Relaxed structures: amorphous SiO2/HfO2 with an oxide layer of 75% Tb and 25% Th

Each slab has the added oxide between SiO2 below and HfO2 above. Learned potentials melted, quenched and relaxed it. DFT then relaxed only its middle, for up to 12 steps.

A slab (Hf24O109Si24Tb6Th2), relaxed in r2SCAN:
165
Lattice="10.5 0 0 0 10.5 0 0 0 30" pbc="T T F"
O 8.244 7.063 5.447
O 8.393 4.509 5.457
O 7.973 9.884 5.531
O 0.347 5.81 5.668
O 7.394 2.097 5.799
O 5.726 4.216 5.932
O 3.001 4.612 5.961
Si 9.213 5.822 5.983
O 9.852 1.128 6.135
Si 7.237 3.66 6.235
Si 8.248 0.815 6.307
Si 8.273 8.459 6.288
O 0.649 3.451 6.378
Si 1.443 4.853 6.471
O 4.195 2.248 6.568
Si 4.308 3.884 6.655
O 9.821 8.393 6.725
Si 0.405 1.994 7.015
O 1.873 1.411 7.266
O 1.326 9.439 7.535
O 9.158 5.789 7.61
Si 3.43 1.327 7.655
O 7.431 8.527 7.703
O 7.485 3.846 7.848
O 3.8 10.243 7.76
O 7.784 0.582 7.861
O 1.698 5.361 8.002
Si 0.031 8.687 8.127
O 4.382 4.26 8.259
O 3.086 7.684 8.322
O 10.147 2.132 8.411
Si 2.68 9.255 8.383
Si 8.338 4.94 8.706
Si 7.905 9.722 8.742
Si 1.965 6.646 8.941
O 0.535 7.417 8.998
O 3.798 1.893 9.127
O 9.495 9.501 9.072
O 7.252 5.762 9.536
Si 4.436 3.297 9.623
O 9.505 4.347 9.64
Si 9.682 2.743 9.815
O 2.367 9.88 9.83
O 7.07 9.46 10.129
O 5.939 3.159 10.215
O 8.276 2.127 10.264
O 2.319 6.431 10.503
O 3.521 3.549 10.944
O 0.159 2.706 11.101
Si 7.112 5.78 11.143
Si 7.169 2.844 11.235
Si 2.412 10.237 11.396
O 7.848 7.195 11.515
O 5.583 5.809 11.622
Si 7.076 8.665 11.582
O 3.517 0.888 11.729
O 7.78 4.376 11.708
O 0.971 0.331 11.883
Si 2.15 7.184 11.964
O 2.462 8.776 12.051
Si 3.475 2.497 12.226
O 5.569 8.299 12.189
Si 0.655 1.826 12.386
O 6.983 1.984 12.52
O 0.702 6.857 12.595
O 7.866 9.491 12.693
O 1.965 2.662 12.832
Si 5.014 6.822 12.795
O 3.39 6.641 12.85
Tb 10.134 4.843 12.961
O 4.577 2.792 13.31
O 10.078 1.932 13.556
Tb 9.476 8.239 13.756
O 8.87 6.116 13.924
Th 6.173 0.457 14.043
O 5.434 6.343 14.242
O 4.153 10.284 14.427
Tb 5.446 4.107 14.934
O 0.284 4.398 14.882
O 10.312 10.266 15.092
Si 10.263 1.403 15.18
O 7.022 9.493 15.487
O 1.271 1.986 15.639
O 5.901 1.964 15.642
O 3.506 4.569 15.661
O 9.622 7.75 15.773
O 9.009 2.01 15.954
Tb 3.437 6.958 16.009
O 2.074 8.77 16.052
Th 3.08 0.245 16.245
Tb 9.393 5.61 16.174
Hf 1.698 3.976 16.308
O 7.278 4.698 16.29
O 1.456 5.985 16.521
O 5.505 7.156 16.982
Hf 0.103 8.988 16.96
Tb 7.311 2.425 17.298
Hf 6.67 8.983 17.304
O 4.708 9.737 17.547
O 1.134 0.206 17.571
O 8.869 9.736 17.747
O 0.162 4.193 17.753
O 5.54 3.824 17.952
Hf 6.467 5.681 17.979
O 3.076 7.139 18.148
O 7.673 7.378 18.15
O 0.007 7.414 18.333
O 2.675 4.239 18.409
O 6.742 0.288 18.517
O 3.386 1.445 18.497
Hf 1.473 5.952 18.65
O 8.267 5.007 18.847
O 8.613 2.071 19.088
Hf 4.879 0.279 19.447
Hf 1.715 0.651 19.355
Hf 9.739 3.631 19.542
Hf 4.313 3.85 19.513
Hf 8.599 0.044 19.556
O 5.171 5.766 19.722
Hf 8.908 6.981 19.725
O 2.976 9.621 19.838
O 0.157 9.921 19.85
Hf 3.86 7.739 19.865
O 5.383 2.168 20.09
O 0.009 5.471 20.134
O 0.791 2.24 20.151
O 5.468 9.028 20.283
O 2.321 6.483 20.469
O 8.261 8.869 20.454
O 7.683 6.382 21.221
O 10.025 7.514 21.44
O 9.414 3.441 21.561
O 4.282 3.921 21.705
O 6.913 0.54 21.814
O 9.62 0.644 21.842
O 6.81 3.986 21.823
O 4.349 7.391 21.829
Hf 0.207 9.451 21.779
O 4.299 0.542 21.865
O 1.528 4.014 22.048
Hf 0.858 6.01 22.03
Hf 5.789 2.268 22.2
Hf 5.895 5.801 22.23
Hf 0.457 2.212 22.307
O 1.6 0.355 22.372
Hf 5.696 9.48 22.543
O 1.621 7.959 22.578
Hf 8.471 7.223 22.902
O 6.495 7.749 23.032
Hf 8.382 3.914 23.226
O 9.774 5.647 23.238
O 9.21 9.122 23.341
Hf 8.249 0.601 23.379
Hf 3.075 4.017 23.35
Hf 3.175 0.737 23.511
Hf 3.316 7.364 23.487
O 4.422 2.338 23.741
O 7.143 2.353 23.709
O 4.501 5.629 23.75
O 7.344 5.588 23.728
O 2.046 5.772 23.791
O 1.945 2.347 23.913
O 9.618 2.271 23.86
O 3.877 9.318 23.936
O 6.633 10.158 24.118

A slab (Hf24O109Si24Tb6Th2), relaxed in r2SCAN:
165
Lattice="10.5 0 0 0 10.5 0 0 0 29" pbc="T T F"
O 4.413 2.258 5.071
O 3.94 5.146 5.121
O 2.058 3.404 5.26
O 4.41 7.723 5.375
O 2.868 0.084 5.531
O 1.858 6.798 5.53
O 5.436 10.142 5.462
Si 3.628 3.621 5.605
O 9.622 7.086 5.579
O 7.02 7.79 5.736
Si 4.308 0.776 5.819
O 0.536 1.276 5.768
Si 3.434 6.524 5.857
O 0.703 9.109 5.949
Si 5.616 8.594 6.026
O 10.113 3.799 6.1
Si 0.883 2.815 6.189
O 7.891 5.193 6.209
Si 0.564 7.515 6.207
Si 8.194 6.815 6.33
Si 1.424 10.497 6.268
O 8.135 2.381 6.921
Si 8.693 3.921 6.874
O 3.928 3.719 7.193
O 4.317 1.161 7.411
O 3.536 6.479 7.467
O 5.439 8.671 7.643
O 1.507 2.741 7.705
O 0.491 7.145 7.803
O 1.609 0.13 7.89
O 6.822 0.281 7.939
O 8.406 7.182 7.911
Si 4.563 2.6 8.148
Si 7.302 1.797 8.205
O 6.127 2.892 8.246
O 8.848 4.271 8.434
Si 1.221 1.483 8.692
Si 9.74 7.282 8.849
Si 6.03 9.64 8.793
Si 3.748 6.636 9.021
O 10.182 1.498 9.096
O 3.326 8.114 9.417
O 5.253 6.38 9.621
O 9.721 8.698 9.605
O 7.866 1.907 9.723
O 4.102 2.742 9.707
O 4.786 10.201 9.709
O 2.766 5.598 9.789
O 7.12 9.043 9.848
Si 8.68 4.784 9.933
O 9.61 6.122 9.989
O 2.041 1.397 10.062
Si 9.327 1.694 10.471
O 7.184 4.961 10.527
Si 3.793 9.189 10.523
Si 8.543 9.155 10.662
O 9.4 3.624 10.792
Si 3.084 2.275 10.864
Si 5.819 5.684 10.978
O 8.949 0.161 11.144
Si 2.937 5.146 11.326
O 2.459 9.529 11.313
O 2.236 3.633 11.4
O 4.526 4.862 11.588
O 10.424 1.889 11.723
O 4.784 8.529 11.653
O 8.616 8.239 11.966
O 3.65 1.625 12.213
O 2.051 5.999 12.341
O 6.206 6.558 12.313
Hf 0.263 3.836 12.387
Si 5.427 7.856 12.978
Tb 2.132 8.271 12.985
O 9.61 5.215 13.102
Tb 10.245 0.444 13.369
Si 3.342 1.018 13.727
O 2.089 0.022 13.759
O 0.615 2.733 13.947
Th 8.684 7.045 13.902
O 6.545 8.511 13.935
O 4.118 7.779 13.992
O 0.165 8.718 14.069
O 8.437 1.197 14.167
O 4.73 0.405 14.306
O 3.153 2.255 14.818
O 7.302 6.171 15.419
Tb 5.171 9.183 15.591
Tb 5.353 2.233 15.702
O 0.08 0.714 15.826
Hf 1.341 2.563 15.818
O 10.197 6.807 15.794
Hf 8.676 1.794 15.971
O 7.273 3.26 16.062
O 6.681 0.273 16.282
O 9.956 3.397 16.378
O 1.82 4.433 16.381
Th 0.705 8.951 16.372
O 3.012 9.646 16.396
O 4.91 4.276 16.488
Hf 6.734 5.075 16.921
Hf 0.05 5.296 17.062
O 2.028 1.795 17.641
Tb 3.444 5.407 17.633
O 5.37 6.682 17.66
O 1.6 6.767 17.669
O 5.011 1.576 17.825
O 8.478 1.282 17.953
O 8.643 5.723 17.982
Hf 3.274 0.214 18.139
O 9.984 8.483 18.165
Hf 6.801 0.218 18.3
O 4.93 9.509 18.384
O 6.632 3.922 18.821
O 1.853 9.532 18.816
O 0.335 4.119 18.869
O 7.282 8.865 18.918
O 3.433 3.934 19.243
Hf 8.687 7.364 19.242
Tb 8.792 3.004 19.323
Hf 5.402 7.755 19.339
Hf 1.558 7.727 19.446
Hf 1.619 2.724 19.46
Hf 5.132 2.831 19.463
O 3.454 6.954 19.753
O 3.385 1.355 19.927
O 6.728 1.427 19.937
O 0.011 1.65 19.961
O 6.898 6.591 19.989
O 10.432 6.679 20.01
O 1.671 2.66 21.57
O 5.173 2.658 21.568
O 8.673 2.658 21.568
O 1.672 7.911 21.578
O 5.171 7.909 21.573
O 8.677 7.908 21.576
O 1.674 0.133 21.767
O 5.175 0.132 21.765
O 8.678 0.132 21.768
O 1.674 5.385 21.77
O 5.173 5.384 21.769
O 8.676 5.383 21.768
Hf 3.424 1.248 22.053
Hf 6.927 1.246 22.052
Hf 10.425 1.248 22.055
Hf 3.424 6.499 22.061
Hf 6.925 6.497 22.059
Hf 10.424 6.499 22.062
Hf 1.673 3.911 23.156
Hf 5.173 3.909 23.154
Hf 8.674 3.909 23.154
Hf 1.674 9.164 23.16
Hf 5.175 9.162 23.157
Hf 8.676 9.161 23.159
O 3.426 2.617 23.524
O 6.924 2.617 23.522
O 10.421 2.616 23.527
O 3.43 7.868 23.533
O 6.922 7.869 23.527
O 10.422 7.866 23.536
O 3.423 5.057 23.584
O 6.924 5.057 23.582
O 10.424 5.056 23.584
O 3.424 10.31 23.58
O 6.926 10.309 23.579
O 10.427 10.308 23.584

A slab (Hf24O109Si24Tb6Th2), relaxed in r2SCAN:
165
Lattice="10.5 0 0 0 10.5 0 0 0 29" pbc="T T F"
O 0.461 9.756 5.042
O 0.655 1.933 5.147
O 9.621 7.134 5.237
O 3.019 0.403 5.475
O 9.746 4.379 5.541
Si 1.363 0.512 5.651
Si 9.87 8.713 5.736
O 8.379 9.39 5.726
Si 10.28 2.947 6.132
Si 9.252 5.818 6.185
O 5.738 10.232 6.155
Si 4.124 10.233 6.532
O 7.651 5.815 6.59
O 3.642 8.702 6.593
O 8.962 2.128 6.67
O 4.944 6.432 6.669
Si 7.14 9.61 6.783
O 2.16 6.698 7.132
O 0.056 8.493 7.188
O 1.25 0.537 7.268
Si 3.674 7.267 7.304
O 0.745 3.134 7.448
Si 6.43 6.566 7.383
O 6.796 8.162 7.446
O 10.139 5.967 7.541
Si 0.728 7.141 7.784
O 7.773 0.113 7.896
O 4.055 0.388 8.026
Si 8.644 1.46 8.122
Si 0.999 1.764 8.304
O 10.057 1.333 8.937
O 6.143 5.999 8.905
O 3.961 7.389 8.899
O 7.643 2.3 9.125
O 2.329 2.03 9.181
Si 3.762 1.26 9.335
O 0.893 7.19 9.399
O 5.058 2.164 9.666
Si 5.108 6.809 9.899
Si 6.548 1.762 10.223
O 6.703 0.137 10.348
O 3.58 0.271 10.584
O 5.633 8.194 10.596
Si 1.06 7.534 10.96
O 4.631 5.841 11.058
O 2.101 8.742 11.052
O 1.017 0.562 11.347
O 8.139 6.14 11.261
Si 6.402 9.387 11.314
O 9.623 2.542 11.529
Si 2.389 10.239 11.514
O 6.809 2.38 11.698
O 10.147 7.874 11.666
O 1.76 6.406 11.922
O 7.746 8.754 11.936
Tb 8.128 4.144 12.079
Si 8.642 7.406 12.076
Si 10.404 1.35 12.211
O 5.616 10.11 12.579
O 0.246 4.61 12.947
O 2.957 10.292 13.026
O 9.488 0.366 13.132
Tb 4.547 6.003 13.127
Si 1.338 5.763 13.349
O 0.841 2.031 13.47
O 6.343 4.7 13.624
Si 4.39 9.719 13.616
Tb 7.444 1.141 13.721
O 8.605 6.929 13.667
O 4.272 8.092 13.745
O 8.911 3.175 14.038
Si 0.024 3.352 13.953
O 2.671 5.188 14.049
O 4.427 3.037 14.426
O 0.576 6.713 14.403
O 7.247 9.88 14.799
Si 5.784 3.803 14.876
Si 9.578 6.87 14.987
O 4.578 10.314 15.089
Th 0.332 10.333 15.28
O 6.826 2.666 15.355
O 0.512 3.662 15.447
O 1.704 8.815 15.537
O 9.37 8.316 15.724
Th 2.793 3.246 15.886
O 5.311 4.783 16.112
O 9.088 5.779 16.066
Tb 3.703 8.551 16.104
O 9.216 1.136 16.225
O 1.933 1.18 16.241
O 5.761 7.5 16.2
Hf 7.401 8.654 16.192
Tb 8.746 3.387 16.333
O 3.111 4.577 17.683
Hf 5.748 6.02 17.713
O 7.497 4.779 17.84
O 7.388 9.928 17.758
O 3.712 2.133 17.923
O 3.724 9.929 17.892
O 0.309 10.08 17.895
O 3.733 7.15 18.012
O 7.465 7.311 18.029
Tb 5.566 0.848 18.121
O 7.501 2.171 18.056
O 0.285 4.795 18.068
O 0.351 7.307 18.13
O 0.264 2.115 18.173
Hf 2.035 0.773 18.302
Hf 9.119 0.82 18.332
Hf 9.147 6.049 18.369
Hf 1.95 6.01 18.523
O 5.412 4.627 19.265
Hf 3.738 3.46 19.515
Hf 0.265 3.458 19.646
Hf 7.23 3.505 19.555
Hf 3.868 8.63 19.559
Hf 0.312 8.738 19.561
Hf 7.267 8.665 19.605
O 5.588 9.833 19.701
O 9.031 9.826 19.743
O 9.002 4.608 19.835
O 2.063 9.815 19.766
O 5.598 7.322 19.939
O 2.089 2.062 19.98
O 5.531 2.175 19.976
O 2.048 4.637 19.989
O 9.07 7.309 20.031
O 9.054 2.069 20.055
O 2.096 7.338 20.062
O 0.31 3.229 21.691
O 3.807 3.23 21.688
O 7.309 3.231 21.689
O 0.313 8.482 21.684
O 3.81 8.48 21.686
O 7.313 8.482 21.685
O 0.309 0.702 21.885
O 3.809 0.703 21.881
O 7.312 0.705 21.883
O 0.307 5.953 21.885
O 3.81 5.954 21.884
O 7.308 5.953 21.883
Hf 2.059 1.817 22.172
Hf 5.561 1.818 22.17
Hf 9.061 1.819 22.174
Hf 2.059 7.067 22.169
Hf 5.559 7.069 22.17
Hf 9.057 7.067 22.171
Hf 0.308 4.481 23.275
Hf 3.809 4.481 23.273
Hf 7.307 4.481 23.273
Hf 0.31 9.729 23.272
Hf 3.809 9.731 23.271
Hf 7.31 9.732 23.271
O 2.059 3.185 23.645
O 5.559 3.185 23.643
O 9.061 3.186 23.646
O 2.059 8.436 23.64
O 5.562 8.437 23.641
O 9.06 8.436 23.642
O 2.06 0.377 23.698
O 5.559 0.377 23.695
O 9.059 0.378 23.7
O 2.059 5.627 23.696
O 5.559 5.627 23.697
O 9.056 5.627 23.699

A slab (Hf24O109Si24Tb6Th2), relaxed in r2SCAN:
165
Lattice="10.5 0 0 0 10.5 0 0 0 29" pbc="T T F"
O 3.448 8.718 5.031
O 0.634 7.739 5.186
O 6.03 9.548 5.161
O 8.596 8.468 5.52
O 4.009 0.845 5.628
Si 4.506 9.771 5.743
O 7.993 0.663 5.793
Si 2.166 7.961 5.757
O 9.42 3.087 5.911
Si 7.485 9.611 5.934
O 9.349 5.873 6.003
O 2.666 6.396 5.983
O 3.148 3.468 6.095
Si 9.773 7.464 6.076
O 10.472 0.589 6.177
Si 9.185 1.55 6.471
Si 3.411 1.947 6.69
Si 9.834 4.478 6.716
Si 2.521 4.906 6.691
O 0.948 4.583 6.865
O 1.863 9.152 6.872
Si 1.078 0.036 7.233
O 2.069 1.305 7.348
O 4.611 9.432 7.34
O 7.209 9.273 7.497
O 10.144 7.732 7.652
O 4.399 2.02 7.988
O 3.348 5.159 8.049
O 8.902 1.745 8.071
O 9.188 4.302 8.205
O 6.668 3.496 8.3
Si 5.838 8.989 8.295
O 0.243 10.16 8.573
O 5.655 7.423 8.683
Si 5.525 2.59 8.986
Si 7.862 4.247 9.13
Si 0.542 7.624 9.057
O 1.421 6.239 9.235
Si 2.827 5.435 9.547
O 7.037 5.56 9.594
O 6.494 1.473 9.667
O 1.762 8.606 9.684
O 5.499 9.664 9.704
Tb 9.392 0.754 9.83
Si 5.75 6.502 9.958
O 4.815 3.294 10.245
O 4.182 6.059 10.239
O 9.919 7.588 10.264
O 2.407 4.115 10.412
Si 6.26 0.212 10.624
O 8.505 3.634 10.554
O 7.732 10.233 11.036
O 3.047 1.518 11.148
Si 3.485 3.133 11.189
O 6.259 7.294 11.297
Si 1.81 8.882 11.254
Si 10.193 7.146 11.82
O 0.74 10.025 11.784
O 5.333 0.479 11.941
O 3.222 9.389 11.873
Si 8.503 4.4 12.039
O 1.339 7.479 12.033
O 9.603 5.665 12.069
Si 3.692 0.477 12.238
O 7 4.956 12.217
Si 6.305 6.355 12.646
O 3.725 3.462 12.706
O 9.584 8.319 12.806
O 4.785 6.144 13.068
O 9.253 0.411 13.208
O 8.754 3.348 13.224
Si 10.357 9.783 13.175
Th 7.338 9.573 13.522
O 3.283 0.746 13.761
O 7.2 7.048 13.775
Tb 3.549 7.759 14.013
O 5.282 9.16 13.998
Tb 4.238 4.513 14.505
O 2.469 5.964 14.58
O 0.565 9.681 14.636
O 6.689 1.099 14.741
Hf 7.884 2.768 14.94
O 6.342 4.079 15.038
Tb 4.685 0.19 15.399
O 0.84 3.677 15.371
O 8.259 8.789 15.377
O 4.875 6.577 15.666
Th 1.047 1.603 15.793
Tb 7.068 6.182 15.85
O 0.069 6.952 15.917
O 3.458 8.778 15.949
O 9.255 1.547 16.005
Hf 1.432 5.427 16.117
O 8.537 4.353 16.251
Hf 9.952 8.705 16.301
O 3.212 4.01 16.553
O 3.046 1.048 16.758
Hf 4.251 7.582 17.302
O 5.44 9.762 17.585
O 0.552 9.994 17.57
O 6.373 7.308 17.728
O 2.575 6.484 17.841
O 0.305 2.48 17.931
O 0.358 5.354 17.917
Si 3.966 3.938 17.99
O 8.632 8.995 18.021
Hf 9.231 4.196 18.061
O 4.919 5.259 18.092
Tb 9.165 0.773 18.21
O 4.837 2.522 18.178
Hf 3.937 0.393 18.479
O 8.038 2.72 18.665
O 3.101 9.036 18.76
O 8.123 5.583 18.882
Hf 6.825 9.056 18.913
O 2.752 3.947 19.158
O 7.393 0.412 19.362
Hf 1.45 5.853 19.444
Hf 6.305 5.878 19.474
Hf 1.301 9.522 19.473
Hf 6.376 2.235 19.633
Hf 1.313 2.477 19.645
O 2.441 0.84 19.662
O 0.605 7.645 19.9
O 0.016 0.69 20.038
O 5.612 7.698 20.044
O 5.098 0.704 20.087
O 0.194 4.177 20.087
O 5.666 4.083 20.165
O 1.389 2.405 21.708
O 6.638 2.395 21.709
O 1.391 5.893 21.703
O 6.64 5.897 21.706
O 1.391 9.396 21.707
O 6.641 9.391 21.708
O 4.113 2.394 21.902
O 9.361 2.399 21.899
O 4.115 5.894 21.899
O 9.364 5.897 21.896
O 4.115 9.393 21.899
O 9.366 9.399 21.902
Hf 5.23 0.644 22.193
Hf 10.479 0.65 22.192
Hf 5.23 4.146 22.192
Hf 10.482 4.148 22.189
Hf 5.233 7.643 22.192
Hf 10.482 7.645 22.187
Hf 2.645 2.396 23.29
Hf 7.895 2.396 23.292
Hf 2.646 5.893 23.288
Hf 7.898 5.894 23.289
Hf 2.646 9.393 23.29
Hf 7.896 9.394 23.291
O 3.792 0.642 23.715
O 6.602 0.645 23.662
O 9.043 0.647 23.717
O 1.353 0.651 23.661
O 3.795 4.144 23.716
O 6.605 4.148 23.662
O 9.046 4.146 23.715
O 1.354 4.151 23.665
O 1.355 7.645 23.659
O 3.795 7.643 23.716
O 6.605 7.646 23.666
O 9.046 7.644 23.712

A slab (Hf24O109Si24Tb6Th2), relaxed in r2SCAN:
165
Lattice="10.5 0 0 0 10.5 0 0 0 29" pbc="T T F"
O 0.962 0.732 5.208
O 6.463 9.793 5.154
O 8.982 10.395 5.215
O 3.79 0.089 5.436
O 8.366 7.775 5.392
O 9.45 2.54 5.456
O 7.145 3.904 5.535
Si 7.912 9.303 5.733
Si 9.97 1.032 5.816
O 9.337 5.275 5.765
O 4.889 5.607 5.838
O 4.597 8.189 5.883
Si 5.062 9.721 5.992
Si 2.286 0.317 6.072
O 4.737 3.018 6.078
Si 8.681 3.822 6.103
Si 5.747 4.28 6.27
Si 9.066 6.73 6.447
Si 4.341 6.861 6.743
O 0.046 7.358 6.777
O 1.889 9.407 6.784
O 2.49 1.681 6.946
O 2.732 6.909 7.089
Si 3.699 2.698 7.268
Si 1.471 7.931 7.341
O 9.979 0.842 7.431
O 7.829 9.237 7.367
O 5.452 10.163 7.532
O 8.748 3.639 7.723
O 8.011 6.479 7.707
O 3.157 4.156 7.808
O 6.177 4.528 7.821
O 5.326 6.929 8.053
O 0.675 4.201 8.447
Si 6.609 5.971 8.428
Si 6.807 9.943 8.422
O 4.516 2.015 8.487
O 7.685 0.715 8.931
Si 9.332 0.778 8.919
O 1.174 8.139 8.948
Si 9.741 3.67 8.989
Si 2.135 4.191 9.066
O 9.761 2.174 9.634
O 6.388 8.982 9.664
O 9.881 9.991 9.735
O 2.648 2.916 9.948
Si 4.285 2.765 9.962
O 7.076 5.984 9.971
O 9.331 4.727 10.104
O 2.138 5.421 10.101
O 9.348 7.436 10.14
Si 0.077 8.524 10.082
O 4.832 4.285 10.444
Si 8.6 6.066 10.639
Si 5.444 8.618 10.945
O 4.809 1.712 11.035
O 4.908 7.07 10.997
O 4.168 9.62 10.989
Si 4.78 5.525 11.558
O 0.636 8.741 11.594
Si 1.781 5.092 11.672
Si 4.026 0.51 11.837
O 2.545 0.915 12.181
O 1.212 3.706 12.164
O 8.481 5.953 12.21
O 0.872 6.27 12.214
O 6.377 9.038 12.229
O 3.296 5.395 12.34
O 5.678 5.316 12.876
O 4.909 0.439 13.215
Th 9.465 9.55 13.155
Hf 1.911 7.523 13.318
Si 6.294 10.144 13.444
O 7.58 0.617 13.497
Tb 1.547 2.138 13.523
O 3.73 8.29 13.649
O 0.259 0.549 14.009
O 7.971 8.156 13.984
Tb 7.534 5.915 14.072
O 0.508 8.308 14.42
O 2.293 6.233 14.829
Th 4.416 4.716 14.956
O 6.082 9.568 14.997
O 3.213 2.55 15.082
O 6.468 3.858 15.088
Hf 4.323 8.704 15.409
Tb 7.865 1.991 15.499
O 3.106 10.373 15.53
O 5.473 6.745 15.566
O 8.889 10.087 15.621
O 8.799 6.654 15.816
O 10.011 2.44 15.867
Hf 7.835 8.461 16.02
Tb 0.496 6.666 16.147
Tb 0.439 0.074 16.244
Si 3.412 1.335 16.179
O 4.834 1.386 16.914
O 4.199 4.958 17.239
O 0.818 8.573 17.204
O 2.221 1.43 17.294
O 1.059 4.799 17.262
O 3.691 8.035 17.274
O 7.428 1.369 17.499
O 8.618 4.278 17.547
O 6.319 8.383 17.497
Hf 10.336 3.279 17.688
Hf 5.191 6.642 17.72
O 8.826 8.465 17.821
O 10.282 1.166 18.212
Hf 5.425 1.322 18.83
Tb 2.561 4.854 18.939
O 6.729 6.299 18.994
Hf 0.005 8.32 19.049
Hf 2.976 8.441 19.141
Hf 8.454 1.154 19.162
O 1.551 6.978 19.173
O 1.258 3.114 19.314
Hf 7.708 4.507 19.25
Hf 7.489 8.364 19.254
Hf 2.056 1.325 19.35
O 6.58 2.898 19.402
O 6.745 10.31 19.439
O 3.87 2.569 19.498
O 1.454 9.799 19.48
O 4.144 6.735 19.563
O 4.014 10.271 19.553
O 9.207 3.061 19.697
O 9.255 6.801 19.732
O 9.236 9.836 19.796
O 2.801 1.298 21.335
O 8.054 1.304 21.321
O 2.802 4.788 21.342
O 8.054 4.8 21.321
O 2.804 8.286 21.334
O 8.056 8.298 21.318
O 0.079 1.3 21.53
O 5.325 1.3 21.518
O 0.08 4.798 21.533
O 5.327 4.798 21.524
O 0.082 8.301 21.525
O 5.328 8.296 21.515
Hf 4.207 3.048 21.82
Hf 9.464 3.05 21.812
Hf 4.21 6.546 21.819
Hf 9.465 6.55 21.809
Hf 4.211 10.046 21.812
Hf 9.466 10.05 21.81
Hf 1.547 1.296 22.921
Hf 6.795 1.301 22.903
Hf 1.545 4.795 22.926
Hf 6.799 4.801 22.906
Hf 1.547 8.295 22.919
Hf 6.798 8.3 22.901
O 0.395 3.047 23.35
O 2.838 3.041 23.299
O 5.646 3.05 23.34
O 8.085 3.054 23.278
O 2.837 6.545 23.294
O 0.394 6.55 23.346
O 5.647 6.553 23.34
O 8.086 6.554 23.273
O 0.396 10.048 23.347
O 2.838 10.041 23.282
O 5.647 10.05 23.333
O 8.086 10.051 23.27
